Relaxed surfaces of PrTe2Cs2I (P-3m1)

Miller indices refer to the conventional cell with roughly a = 4.8 Å, c = 14.0 Å. A slab's termination, or an adsorbate's site, needn't be the most stable one. Unless it was free, the lattice is the bulk crystal's, which may come from another functional.

A (01-12) slab (8 Cs, 4 I, 4 Pr and 8 Te atoms), relaxed in r2SCAN+rVV10 with the first 12 atoms held:
24
Lattice="4.7533 0 0 0 16.1403 0 0 0 27.6037" pbc="T T F"
Te 2.377 13.957 11.731
Cs 0 10.968 11.908
Pr 0 0 12.031
I 2.377 8.07 12.031
Cs 0 5.173 12.155
Te 2.377 2.183 12.332
Te 0 16.057 15.271
Cs 2.377 13.067 15.449
Pr 2.377 2.1 15.572
I 0 10.17 15.572
Cs 2.377 7.272 15.695
Te 0 4.283 15.873
Cs 2.377 8.778 8.216
Te 0 11.895 8.186
Cs 2.377 2.909 8.441
I 0 5.815 8.365
Pr 2.377 13.916 8.693
Te 0 16.135 8.795
Te 2.377 2.105 18.808
Pr 0 4.324 18.911
I 2.377 12.425 19.238
Cs 0 15.331 19.163
Te 2.377 6.345 19.418
Cs 0 9.462 19.388

A (01-13) slab (20 Cs, 10 I, 10 Pr and 20 Te atoms), relaxed in r2SCAN+rVV10 with the first 26 atoms held:
60
Lattice="9.5067 0 0 -2.3767 18.5805 0 0 0 31.7584" pbc="T T F"
Cs 0 5.101 12.612
Cs 4.753 5.101 12.612
Te 2.377 2.2 13.356
Te 7.13 2.2 13.356
Pr 0 0 13.476
Pr 4.753 0 13.476
Te 0 16.38 13.597
Te 4.753 16.38 13.597
Cs 2.377 13.479 14.341
Cs 7.13 13.479 14.341
I 0 10.658 15.014
I 4.753 10.658 15.014
Cs 2.377 7.837 15.687
Cs 7.13 7.837 15.687
Te 0 4.936 16.431
Te 4.753 4.936 16.431
Pr 2.377 2.736 16.552
Pr 7.13 2.736 16.552
Te 0 0.536 16.673
Te 4.753 0.536 16.673
Cs 0 16.215 17.417
Cs 4.753 16.215 17.417
I 2.377 13.394 18.09
I 7.13 13.394 18.09
Cs 0 10.573 18.763
Cs 4.753 10.573 18.763
Cs 2.378 7.324 8.127
I -0.051 4.818 8.816
I 4.804 4.815 8.817
Cs 2.375 2.092 9.389
Cs 7.132 2.062 9.367
Te 2.374 17.914 10.307
Te 7.133 17.913 10.311
Te 2.378 13.656 10.479
Te 7.129 13.683 10.475
Pr 0.005 15.751 10.627
Pr 4.749 15.752 10.627
Cs -0.059 10.745 11.214
Cs 4.813 10.745 11.214
I 2.377 7.954 11.809
I 7.13 7.911 11.91
Te 2.376 7.606 19.334
Te 7.13 7.592 19.315
Pr 0.016 5.392 19.632
Pr 4.737 5.393 19.632
Te 2.377 3.234 19.735
Te 7.13 3.21 19.789
Cs 0.056 0.401 20.488
Cs 4.697 0.401 20.487
I -0.001 16.202 21.3
I 4.753 16.312 21.377
Cs 2.394 13.345 21.976
Cs 7.112 13.345 21.978
Pr 2.375 8.224 22.343
Pr 7.132 8.239 22.311
Te 0.006 10.326 22.526
Te 4.747 10.32 22.529
Te 0.001 6.074 22.748
Te 4.752 6.076 22.747
Cs 7.128 3.486 23.6

A (01-11) slab (16 Cs, 8 I, 8 Pr and 16 Te atoms), relaxed in r2SCAN+rVV10 with the first 22 atoms held:
48
Lattice="9.5067 0 0 -2.3767 14.48 0 0 0 32.1666" pbc="T T F"
Cs 0 10.665 12.726
Cs 4.753 10.665 12.726
Te 2.377 13.607 13.285
Te 7.13 13.607 13.285
Pr 2.377 1.17 14.11
Pr 7.13 1.17 14.11
Te 0 3.213 14.935
Te 4.753 3.213 14.935
Cs 2.377 6.156 15.494
Cs 7.13 6.156 15.494
I 0 8.995 16.083
I 4.753 8.995 16.083
Cs 2.377 11.835 16.673
Cs 7.13 11.835 16.673
Te 2.377 0.298 17.231
Te 7.13 0.298 17.231
Pr 0 2.341 18.057
Pr 4.753 2.341 18.057
Te 2.377 4.384 18.882
Te 7.13 4.384 18.882
Cs 0 7.326 19.441
Cs 4.753 7.326 19.441
I 0 7.001 7.706
Cs 2.326 9.724 8.491
Cs 7.181 9.724 8.491
Te 0 12.572 9.357
Te 4.754 12.559 9.355
Pr 2.381 14.399 10.351
Pr 7.126 14.4 10.35
Cs 0.001 5.035 10.891
Te 2.375 2.017 11.003
Te 7.132 2.02 10.998
Cs 4.752 4.898 11.348
I 2.41 7.83 11.905
I 7.096 7.829 11.905
I 2.343 10.161 20.262
I 7.164 10.162 20.262
Cs 0.001 13.093 20.819
Te -0.002 1.491 21.168
Te 4.755 1.494 21.164
Cs 4.752 12.956 21.275
Pr 2.373 3.592 21.816
Pr 7.134 3.591 21.816
Te 0 5.432 22.811
Te 4.754 5.419 22.81
Cs 2.428 8.267 23.676
Cs 7.079 8.267 23.676
I 4.753 10.99 24.46

A (11-20) slab (10 Cs, 5 I, 5 Pr and 10 Te atoms), relaxed in r2SCAN+rVV10 with the first 6 atoms held:
30
Lattice="8.233 0 0 0 13.8825 0 0 0 25.8867" pbc="T T F"
Pr 4.117 0 12.943
Te 6.861 1.724 12.943
Cs 1.372 4.386 12.943
I 4.117 6.941 12.943
Cs 6.861 9.496 12.943
Te 1.372 12.158 12.943
Cs 1.296 4.288 7.841
I 4.117 6.941 7.772
Cs 6.937 9.595 7.841
Te 6.673 1.599 8.187
Te 1.56 12.283 8.187
Pr 4.117 0 8.706
I 0 6.941 10.291
Cs 5.45 4.468 10.384
Cs 2.783 9.415 10.384
Pr 0 0 10.486
Te 2.692 1.834 10.674
Te 5.541 12.049 10.674
Te 2.692 1.834 15.213
Te 5.541 12.049 15.213
Pr 0 0 15.401
Cs 5.45 4.468 15.503
Cs 2.783 9.415 15.503
I 0 6.941 15.596
Pr 4.117 0 17.18
Te 6.673 1.599 17.7
Te 1.56 12.283 17.7
Cs 1.296 4.288 18.045
Cs 6.937 9.595 18.045
I 4.117 6.941 18.114

A (0001) slab (4 Cs, 2 I, 2 Pr and 4 Te atoms), relaxed in r2SCAN+rVV10:
12
Lattice="4.7533 0 0 0 8.233 0 0 0 30.2625" pbc="T T F"
I 0 8.215 8.549
Cs 0 2.809 10.705
Cs 2.377 6.782 10.799
Te 2.377 1.416 13.358
Te 0 5.445 13.465
Pr 0 0.014 15.082
Pr 2.377 4.102 15.18
Te 2.377 6.905 16.797
Te 0 2.701 16.905
Cs 0 5.567 19.464
Cs 2.377 1.308 19.558
I 2.377 4.135 21.714

A (01-13) slab (20 Cs, 10 I, 10 Pr and 20 Te atoms), relaxed in r2SCAN+rVV10 with the first 30 atoms held:
60
Lattice="9.5067 0 0 -2.3767 18.5805 0 0 0 31.7584" pbc="T T F"
Te 2.377 2.2 12.683
Te 7.13 2.2 12.683
Pr 0 0 12.804
Pr 4.753 0 12.804
Te 0 16.38 12.924
Te 4.753 16.38 12.924
Cs 2.377 13.479 13.668
Cs 7.13 13.479 13.668
I 0 10.658 14.341
I 4.753 10.658 14.341
Cs 2.377 7.837 15.014
Cs 7.13 7.837 15.014
Te 0 4.936 15.759
Te 4.753 4.936 15.759
Pr 2.377 2.736 15.879
Pr 7.13 2.736 15.879
Te 0 0.536 16
Te 4.753 0.536 16
Cs 0 16.215 16.744
Cs 4.753 16.215 16.744
I 2.377 13.394 17.417
I 7.13 13.394 17.417
Cs 0 10.573 18.09
Cs 4.753 10.573 18.09
Te 2.377 7.672 18.834
Te 7.13 7.672 18.834
Pr 0 5.472 18.955
Pr 4.753 5.472 18.955
Te 2.377 3.272 19.076
Te 7.13 3.272 19.076
I 0.001 4.725 8.088
Cs 2.361 2.065 8.755
Cs 7.146 2.067 8.755
Te 2.378 17.942 9.62
Te 7.129 17.946 9.623
Te 2.375 13.686 9.829
Te 7.133 13.686 9.827
Pr 0 15.743 9.954
Pr 4.754 15.743 9.954
Cs 0 10.608 10.391
Cs 4.753 10.67 10.427
I 2.421 7.864 11.241
I 7.086 7.864 11.24
Cs 0 5.114 11.796
Cs 4.753 5.09 11.929
Cs 0 0.382 19.829
Cs 4.753 0.358 19.962
I -0.044 16.189 20.518
I 4.797 16.189 20.518
Cs 7.13 13.382 21.331
Cs 2.377 13.444 21.368
Pr 2.377 8.309 21.804
Pr 7.13 8.31 21.804
Te 0.002 10.367 21.929
Te 4.751 10.367 21.932
Te -0.001 6.111 22.138
Te 4.754 6.107 22.136
Cs 2.392 3.407 23.003
Cs 7.114 3.405 23.003
I 4.752 0.748 23.67

A (01-12) slab (12 Cs, 6 I, 6 Pr and 12 Te atoms), relaxed in r2SCAN+rVV10 with the first 12 atoms held:
36
Lattice="4.7533 0 0 0 16.1403 0 0 0 34.6851" pbc="T T F"
Te 0 16.057 15.271
Cs 2.377 13.067 15.449
Pr 2.377 2.1 15.572
I 0 10.17 15.572
Cs 2.377 7.272 15.695
Te 0 4.283 15.873
Te 2.377 2.017 18.812
Cs 0 15.167 18.99
Pr 0 4.2 19.113
I 2.377 12.27 19.113
Cs 0 9.372 19.236
Te 2.377 6.382 19.414
Cs 2.377 8.742 8.13
I 0 5.758 8.233
Te 0 11.852 8.279
Cs 2.377 2.842 8.392
Te 0 16.072 8.84
Pr 2.377 13.853 8.865
I 2.377 8.016 11.91
Cs 0 10.888 11.93
Te 2.377 13.946 11.926
Cs 0 5.146 12.007
Pr 0 0.04 12.05
Te 2.377 2.191 12.306
Te 0 4.108 22.379
Pr 2.377 6.259 22.635
Cs 2.377 1.153 22.678
Te 0 8.494 22.759
Cs 2.377 11.552 22.755
I 0 14.424 22.775
Te 2.377 6.368 25.845
Pr 0 8.586 25.82
Cs 0 3.458 26.293
Te 2.377 10.588 26.406
I 2.377 0.541 26.452
Cs 0 13.697 26.555
